Relaxed structures from a DFT study of interstitial Cr at the 90° Shockley partial in Si (Fd-3m)

They can include metastable forms and reference structures, such as a clean host or a free molecule. Learned potentials proposed many of the starting structures, and made any amorphous part.

The defect in the dipole's cell (CrSi576, charge +1, net moment 5 μB), relaxed in r2SCAN:
577
Lattice="18.8433 -18.9121 -0.0004 21.0148 18.9121 -0.0003 0 0 15.3992" pbc="T T T"
Si 16.449 -13 0.034
Si 23.088 -12.981 0.04
Si 18.666 -12.206 0.032
Si 25.262 -12.138 0.038
Si 11.928 -9.854 0.025
Si 7.473 -6.65 0.043
Si 9.705 -5.788 0.039
Si 30.694 5.844 0.015
Si 32.938 6.655 0.03
Si 26.249 9.063 -0.001
Si 28.487 9.865 0.025
Si 15.185 12.153 0.041
Si 21.763 12.201 0.024
Si 17.37 12.956 0.013
Si 23.974 12.997 0.037
Si 17.297 15.295 0.033
Si 21.011 -16.149 0.083
Si 16.546 -15.358 0.071
Si 9.697 -3.372 0.06
Si 31.936 -2.867 0.127
Si 5.075 -2.747 0.094
Si 38.067 -0.411 0.095
Si 35.859 0.383 0.079
Si 35.356 2.715 0.073
Si 8.642 2.899 0.124
Si 4.343 3.576 0.091
Si 23.882 15.356 0.071
Si 19.459 16.138 0.059
Si 4.745 -0.391 0.243
Si 2.49 0.404 0.163
Si 9.088 0.621 0.524
Si 32.463 -0.622 0.634
Si 11.356 0.628 1.421
Si 15.738 -0.4 1.694
Si 24.66 0.404 1.732
Si 19.893 -3.552 1.837
Si 13.148 -3.477 1.821
Si 26.465 -3.548 1.849
Si 15.447 -2.746 1.822
Si 22.13 -2.742 1.835
Si 34.619 -0.581 1.803
Si 22.399 -0.391 1.772
Si 28.86 -0.446 1.76
Si 17.999 0.39 1.763
Si 18.275 2.739 1.824
Si 24.948 2.751 1.841
Si 11.77 2.91 1.784
Si 20.51 3.545 1.839
Si 27.24 3.5 1.85
Si 13.984 3.594 1.807
Si 14.047 5.933 1.848
Si 15.269 -12.267 1.949
Si 15.267 -9.878 1.92
Si 21.95 -9.84 1.918
Si 28.519 -9.794 1.873
Si 17.505 -9.082 1.913
Si 10.809 -9.028 1.949
Si 24.148 -9.025 1.914
Si 30.738 -6.78 1.874
Si 17.547 -6.711 1.876
Si 24.176 -6.678 1.881
Si 13.083 -5.858 1.874
Si 19.783 -5.914 1.873
Si 26.385 -5.893 1.868
Si 28.683 -2.804 1.878
Si 20.623 5.903 1.873
Si 27.318 5.877 1.89
Si 16.255 6.694 1.872
Si 22.854 6.699 1.884
Si 9.682 6.802 1.863
Si 16.283 9.037 1.912
Si 22.896 9.061 1.917
Si 11.9 9.814 1.871
Si 18.481 9.838 1.916
Si 25.125 9.85 1.928
Si 18.454 12.189 1.95
Si 17.698 -16.155 1.99
Si 19.894 -15.35 2.001
Si 19.785 -12.995 1.96
Si 21.983 -12.195 1.958
Si 10.826 -6.623 1.952
Si 32.929 -6.026 1.986
Si 6.319 -5.884 1.973
Si 6.25 -3.512 2.008
Si 35.066 -2.878 1.978
Si 8.47 -2.649 2.021
Si 31.66 2.681 1.998
Si 5.436 2.769 2.026
Si 34.063 3.385 1.974
Si 7.564 3.664 2.037
Si 34.037 5.811 1.964
Si 7.504 5.996 1.967
Si 29.575 6.642 1.952
Si 29.6 9.043 1.952
Si 25.108 12.219 1.958
Si 20.65 12.984 1.955
Si 20.556 15.337 1.985
Si 22.745 16.145 2.004
Si 32.907 -3.705 2.059
Si 1.43 -0.408 2.087
Si 39.04 0.401 2.051
Si 31.032 0.345 2.171
Si 5.807 0.422 2.194
Si 8.087 -0.311 2.383
Si 12.372 -0.306 3.417
Si 14.665 0.402 3.595
Cr 33.126 1.067 3.563
Si 12.027 -2.649 3.737
Si 19.073 -0.406 3.696
Si 25.581 -0.397 3.714
Si 21.326 0.404 3.708
Si 27.789 0.378 3.652
Si 14.99 2.746 3.724
Si 10.769 3.76 3.734
Si 18.624 -9.859 3.841
Si 25.223 -9.823 3.842
Si 14.16 -9.061 3.84
Si 20.842 -9.061 3.837
Si 27.42 -9.048 3.801
Si 14.194 -6.677 3.802
Si 20.874 -6.703 3.802
Si 27.423 -6.728 3.792
Si 29.643 -6.056 3.793
Si 16.448 -5.911 3.795
Si 23.088 -5.897 3.8
Si 29.653 -3.751 3.788
Si 16.548 -3.546 3.753
Si 23.182 -3.544 3.769
Si 18.809 -2.758 3.758
Si 25.399 -2.751 3.764
Si 28.286 2.7 3.82
Si 21.592 2.755 3.763
Si 17.212 3.532 3.753
Si 23.849 3.55 3.772
Si 17.319 5.888 3.792
Si 23.958 5.912 3.806
Si 10.775 6.065 3.776
Si 12.993 6.742 3.777
Si 19.534 6.69 3.803
Si 26.209 6.686 3.822
Si 19.572 9.047 3.837
Si 12.998 9.063 3.799
Si 15.202 9.815 3.847
Si 21.785 9.844 3.846
Si 21.005 -16.156 3.933
Si 16.537 -15.378 3.899
Si 16.428 -13.015 3.876
Si 23.079 -12.992 3.889
Si 18.651 -12.222 3.875
Si 25.252 -12.157 3.886
Si 11.921 -9.86 3.87
Si 7.475 -6.652 3.893
Si 9.707 -5.789 3.889
Si 9.699 -3.373 3.91
Si 5.073 -2.749 3.945
Si 37.9 -0.44 3.924
Si 35.581 0.315 3.921
Si 35.32 2.721 3.911
Si 4.338 3.568 3.94
Si 30.672 5.84 3.914
Si 32.922 6.647 3.888
Si 26.248 9.064 3.85
Si 28.488 9.863 3.879
Si 15.179 12.144 3.903
Si 21.761 12.203 3.879
Si 17.353 12.969 3.885
Si 23.973 12.995 3.888
Si 17.272 15.317 3.936
Si 23.88 15.354 3.924
Si 19.44 16.129 3.916
Si 31.781 -2.886 3.969
Si 2.488 0.401 4.017
Si 8.644 2.899 3.973
Si 30.612 3.441 3.959
Si 4.745 -0.393 4.096
Si 31.163 -0.644 4.389
Si 9.093 0.621 4.372
Si 11.36 0.628 5.271
Si 28.95 -0.633 5.382
Si 15.739 -0.4 5.546
Si 18.001 0.388 5.617
Si 24.574 0.421 5.649
Si 11.77 2.911 5.634
Si 28.517 -9.796 5.723
Si 30.735 -6.789 5.728
Si 17.554 -6.701 5.726
Si 24.151 -6.706 5.73
Si 13.085 -5.86 5.724
Si 19.786 -5.909 5.724
Si 26.356 -5.941 5.714
Si 19.889 -3.55 5.691
Si 26.404 -3.608 5.691
Si 13.149 -3.478 5.67
Si 28.614 -2.927 5.684
Si 15.448 -2.747 5.672
Si 22.122 -2.743 5.693
Si 22.346 -0.39 5.66
Si 18.276 2.736 5.675
Si 24.92 2.762 5.713
Si 20.51 3.543 5.693
Si 27.206 3.525 5.742
Si 13.984 3.595 5.657
Si 14.046 5.934 5.698
Si 20.624 5.901 5.724
Si 16.255 6.692 5.723
Si 22.854 6.698 5.736
Si 9.682 6.8 5.713
Si 11.902 9.807 5.725
Si 17.67 -16.16 5.838
Si 19.873 -15.361 5.842
Si 13.077 -13.02 5.812
Si 19.771 -13.005 5.806
Si 15.307 -12.22 5.801
Si 21.971 -12.208 5.805
Si 21.936 -9.854 5.767
Si 15.287 -9.848 5.769
Si 17.519 -9.064 5.762
Si 10.809 -9.031 5.8
Si 24.133 -9.047 5.763
Si 10.828 -6.625 5.801
Si 32.913 -5.983 5.818
Si 6.321 -5.885 5.823
Si 34.164 3.517 5.844
Si 27.306 5.894 5.76
Si 7.504 5.994 5.817
Si 29.565 6.655 5.831
Si 16.282 9.033 5.766
Si 22.897 9.059 5.767
Si 29.598 9.051 5.813
Si 18.479 9.837 5.767
Si 25.126 9.85 5.78
Si 18.45 12.189 5.805
Si 25.111 12.219 5.808
Si 20.643 12.993 5.806
Si 20.548 15.35 5.847
Si 32.851 -3.648 5.889
Si 6.253 -3.514 5.856
Si 34.986 -2.782 5.85
Si 8.472 -2.649 5.87
Si 1.377 -0.409 5.904
Si 38.953 0.389 5.872
Si 31.93 2.673 5.863
Si 5.438 2.769 5.874
Si 7.565 3.663 5.885
Si 22.74 16.148 5.851
Si 34.572 -0.44 5.955
Si 5.817 0.424 6.038
Si 8.094 -0.311 6.23
Si 32.282 0.318 6.211
Si 12.373 -0.306 7.267
Si 28.008 0.318 7.368
Si 14.666 0.403 7.447
Si 25.719 -0.401 7.501
Si 27.422 -6.731 7.642
Si 29.643 -6.054 7.645
Si 16.45 -5.909 7.647
Si 29.645 -3.75 7.625
Si 16.547 -3.546 7.606
Si 23.192 -3.537 7.621
Si 18.807 -2.758 7.614
Si 25.412 -2.747 7.609
Si 12.028 -2.649 7.587
Si 19.056 -0.406 7.563
Si 21.299 0.407 7.588
Si 14.988 2.748 7.575
Si 28.37 2.664 7.621
Si 21.584 2.756 7.623
Si 17.211 3.53 7.603
Si 23.838 3.557 7.64
Si 10.769 3.76 7.585
Si 17.319 5.884 7.642
Si 10.775 6.066 7.627
Si 12.994 6.74 7.629
Si 16.449 -12.995 7.731
Si 23.077 -12.994 7.736
Si 18.665 -12.207 7.728
Si 25.25 -12.159 7.735
Si 11.926 -9.853 7.723
Si 18.633 -9.847 7.693
Si 25.221 -9.826 7.692
Si 14.166 -9.055 7.692
Si 20.848 -9.054 7.688
Si 27.419 -9.051 7.652
Si 14.196 -6.673 7.654
Si 20.88 -6.696 7.654
Si 7.476 -6.648 7.747
Si 23.094 -5.893 7.652
Si 9.708 -5.789 7.739
Si 30.706 5.8 7.747
Si 23.954 5.917 7.665
Si 19.532 6.688 7.652
Si 26.203 6.696 7.685
Si 32.94 6.659 7.739
Si 19.573 9.044 7.685
Si 12.999 9.061 7.653
Si 26.247 9.071 7.707
Si 15.196 9.833 7.689
Si 21.785 9.845 7.694
Si 28.487 9.869 7.737
Si 15.168 12.168 7.736
Si 21.762 12.204 7.724
Si 17.345 12.991 7.726
Si 23.973 12.999 7.734
Si 20.999 -16.155 7.774
Si 16.546 -15.355 7.761
Si 9.701 -3.373 7.759
Si 31.775 -2.885 7.834
Si 5.076 -2.746 7.788
Si 37.929 -0.405 7.827
Si 2.475 0.4 7.831
Si 35.347 2.752 7.775
Si 8.643 2.899 7.824
Si 30.705 3.38 7.778
Si 4.333 3.567 7.784
Si 17.249 15.344 7.769
Si 23.883 15.358 7.768
Si 19.424 16.152 7.771
Si 4.737 -0.392 7.923
Si 35.664 0.395 7.852
Si 9.095 0.622 8.221
Si 31.318 -0.612 8.268
Si 11.36 0.629 9.121
Si 29.06 -0.613 9.202
Si 15.733 -0.4 9.402
Si 26.434 -3.586 9.538
Si 13.148 -3.477 9.522
Si 19.899 -3.545 9.543
Si 28.65 -2.898 9.53
Si 15.447 -2.746 9.525
Si 22.136 -2.739 9.544
Si 22.409 -0.39 9.49
Si 17.991 0.389 9.479
Si 24.674 0.404 9.455
Si 18.27 2.737 9.529
Si 24.961 2.751 9.546
Si 11.77 2.912 9.485
Si 20.502 3.545 9.547
Si 13.983 3.598 9.509
Si 15.293 -9.841 9.621
Si 21.947 -9.844 9.618
Si 28.518 -9.794 9.575
Si 17.525 -9.058 9.614
Si 24.143 -9.036 9.614
Si 30.74 -6.783 9.58
Si 17.559 -6.695 9.577
Si 24.166 -6.693 9.58
Si 13.085 -5.858 9.575
Si 19.793 -5.904 9.576
Si 26.372 -5.923 9.565
Si 27.262 3.492 9.556
Si 14.045 5.938 9.552
Si 20.62 5.902 9.575
Si 27.329 5.871 9.593
Si 16.254 6.697 9.568
Si 22.849 6.703 9.589
Si 9.682 6.801 9.564
Si 16.281 9.039 9.604
Si 22.895 9.064 9.617
Si 11.902 9.812 9.577
Si 18.479 9.841 9.609
Si 25.122 9.857 9.631
Si 18.453 12.194 9.639
Si 20.649 12.993 9.65
Si 17.699 -16.143 9.689
Si 19.894 -15.347 9.695
Si 13.089 -13.017 9.666
Si 19.786 -12.993 9.658
Si 15.317 -12.211 9.653
Si 21.983 -12.197 9.656
Si 10.813 -9.027 9.651
Si 10.828 -6.622 9.653
Si 32.921 -5.982 9.669
Si 6.319 -5.877 9.671
Si 32.868 -3.649 9.742
Si 6.252 -3.507 9.704
Si 35.002 -2.77 9.704
Si 8.472 -2.648 9.718
Si 39.057 0.413 9.716
Si 31.96 2.65 9.728
Si 5.432 2.77 9.722
Si 34.177 3.525 9.693
Si 7.561 3.664 9.734
Si 7.503 5.995 9.667
Si 29.589 6.63 9.664
Si 29.607 9.037 9.656
Si 25.109 12.225 9.657
Si 20.556 15.348 9.68
Si 22.748 16.15 9.695
Si 1.438 -0.402 9.755
Si 34.634 -0.422 9.818
Si 5.807 0.423 9.876
Si 8.087 -0.31 10.073
Si 32.36 0.317 10.118
Si 12.366 -0.306 11.119
Si 28.077 0.324 11.212
Si 25.776 -0.394 11.349
Si 14.657 0.403 11.298
Si 12.024 -2.649 11.438
Si 19.083 -0.405 11.405
Si 21.343 0.403 11.421
Si 14.986 2.746 11.425
Si 10.767 3.762 11.435
Si 18.642 -9.839 11.544
Si 25.228 -9.818 11.544
Si 14.169 -9.05 11.542
Si 20.857 -9.046 11.539
Si 27.425 -9.04 11.504
Si 14.198 -6.67 11.505
Si 20.891 -6.688 11.505
Si 27.434 -6.719 11.494
Si 29.654 -6.037 11.498
Si 16.453 -5.905 11.497
Si 23.107 -5.883 11.503
Si 29.668 -3.73 11.479
Si 16.551 -3.542 11.456
Si 23.213 -3.527 11.471
Si 18.814 -2.755 11.463
Si 25.439 -2.735 11.459
Si 28.397 2.669 11.47
Si 21.597 2.755 11.464
Si 17.207 3.535 11.454
Si 23.854 3.548 11.47
Si 17.315 5.891 11.491
Si 23.96 5.911 11.505
Si 10.774 6.068 11.479
Si 19.531 6.69 11.5
Si 26.211 6.686 11.515
Si 12.991 6.75 11.483
Si 19.573 9.045 11.529
Si 12.997 9.074 11.509
Si 26.249 9.065 11.548
Si 15.202 9.824 11.534
Si 21.784 9.846 11.543
Si 21.006 -16.15 11.631
Si 16.568 -15.341 11.612
Si 16.463 -12.984 11.581
Si 23.082 -12.988 11.589
Si 18.677 -12.198 11.578
Si 25.255 -12.152 11.587
Si 11.93 -9.849 11.574
Si 7.473 -6.646 11.589
Si 9.706 -5.788 11.589
Si 9.697 -3.372 11.61
Si 5.077 -2.744 11.639
Si 38.031 -0.399 11.644
Si 35.812 0.42 11.631
Si 35.378 2.762 11.614
Si 30.734 3.379 11.621
Si 4.339 3.572 11.639
Si 30.718 5.799 11.598
Si 32.95 6.664 11.589
Si 28.487 9.87 11.572
Si 15.186 12.154 11.576
Si 21.763 12.205 11.571
Si 17.362 12.98 11.569
Si 23.974 13 11.584
Si 17.284 15.33 11.599
Si 23.884 15.358 11.616
Si 19.453 16.15 11.607
Si 31.807 -2.89 11.696
Si 2.507 0.408 11.69
Si 8.64 2.901 11.673
Si 4.755 -0.388 11.78
Si 9.083 0.622 12.071
Si 31.407 -0.617 12.171
Si 11.351 0.628 12.971
Si 29.134 -0.587 13.069
Si 15.737 -0.4 13.245
Si 22.433 -0.388 13.34
Si 17.998 0.39 13.315
Si 24.708 0.403 13.303
Si 11.766 2.91 13.333
Si 28.523 -9.783 13.428
Si 17.562 -6.692 13.427
Si 24.178 -6.684 13.432
Si 30.745 -6.748 13.444
Si 13.084 -5.858 13.425
Si 19.796 -5.901 13.425
Si 26.386 -5.908 13.417
Si 26.46 -3.57 13.392
Si 13.147 -3.477 13.372
Si 19.906 -3.542 13.391
Si 28.678 -2.861 13.382
Si 15.447 -2.746 13.373
Si 22.145 -2.735 13.391
Si 18.275 2.739 13.374
Si 24.957 2.754 13.388
Si 20.51 3.546 13.389
Si 27.245 3.502 13.383
Si 13.98 3.595 13.357
Si 14.045 5.934 13.398
Si 20.623 5.904 13.422
Si 27.322 5.878 13.434
Si 16.253 6.697 13.42
Si 22.854 6.698 13.432
Si 9.685 6.81 13.416
Si 11.902 9.838 13.436
Si 17.697 -16.146 13.546
Si 13.104 -13.011 13.514
Si 19.787 -12.991 13.511
Si 15.326 -12.205 13.502
Si 21.985 -12.193 13.509
Si 15.298 -9.836 13.471
Si 21.951 -9.839 13.47
Si 17.529 -9.054 13.464
Si 10.812 -9.028 13.5
Si 24.148 -9.028 13.465
Si 10.827 -6.622 13.503
Si 32.948 -6.005 13.511
Si 6.319 -5.882 13.521
Si 35.051 -2.781 13.525
Si 34.206 3.532 13.54
Si 7.507 6.001 13.519
Si 29.574 6.658 13.487
Si 16.282 9.039 13.457
Si 22.896 9.06 13.464
Si 29.6 9.053 13.495
Si 18.483 9.831 13.457
Si 25.125 9.851 13.476
Si 18.462 12.178 13.483
Si 25.109 12.22 13.506
Si 20.653 12.99 13.5
Si 20.564 15.344 13.528
Si 22.753 16.15 13.546
Si 19.892 -15.346 13.552
Si 32.927 -3.684 13.573
Si 6.249 -3.511 13.555
Si 8.469 -2.648 13.57
Si 1.459 -0.399 13.608
Si 34.832 -0.411 13.556
Si 39.087 0.414 13.567
Si 31.999 2.666 13.574
Si 5.437 2.773 13.575
Si 7.565 3.668 13.587
Si 5.807 0.425 13.74
Si 8.085 -0.31 13.931
Si 32.631 0.366 13.884
Si 12.368 -0.306 14.966
Si 28.131 0.341 15.084
Si 14.662 0.403 15.144
Si 19.074 -0.405 15.245
Si 25.806 -0.395 15.209
Si 27.468 -6.673 15.347
Si 16.45 -5.908 15.346
Si 16.549 -3.545 15.304
Si 23.215 -3.526 15.32
Si 18.81 -2.756 15.308
Si 25.445 -2.733 15.31
Si 12.024 -2.648 15.287
Si 21.328 0.405 15.254
Si 14.988 2.747 15.273
Si 28.361 2.696 15.302
Si 21.595 2.756 15.311
Si 17.211 3.534 15.301
Si 23.854 3.549 15.317
Si 10.768 3.76 15.284
Si 17.318 5.889 15.34
Si 10.775 6.065 15.326
Si 12.993 6.742 15.327
Si 13.001 9.063 15.35
Si 18.636 -9.846 15.394
Si 25.243 -9.798 15.394
Si 14.164 -9.056 15.391
Si 20.852 -9.049 15.39
Si 27.443 -9.007 15.355
Si 14.196 -6.673 15.355
Si 20.888 -6.691 15.354
Si 23.105 -5.882 15.351
Si 29.685 -5.932 15.36
Si 29.726 -3.586 15.356
Si 30.661 3.449 15.385
Si 23.959 5.911 15.354
Si 19.533 6.69 15.351
Si 26.21 6.684 15.365
Si 19.573 9.047 15.384
Si 15.203 9.822 15.391
Si 21.786 9.843 15.393
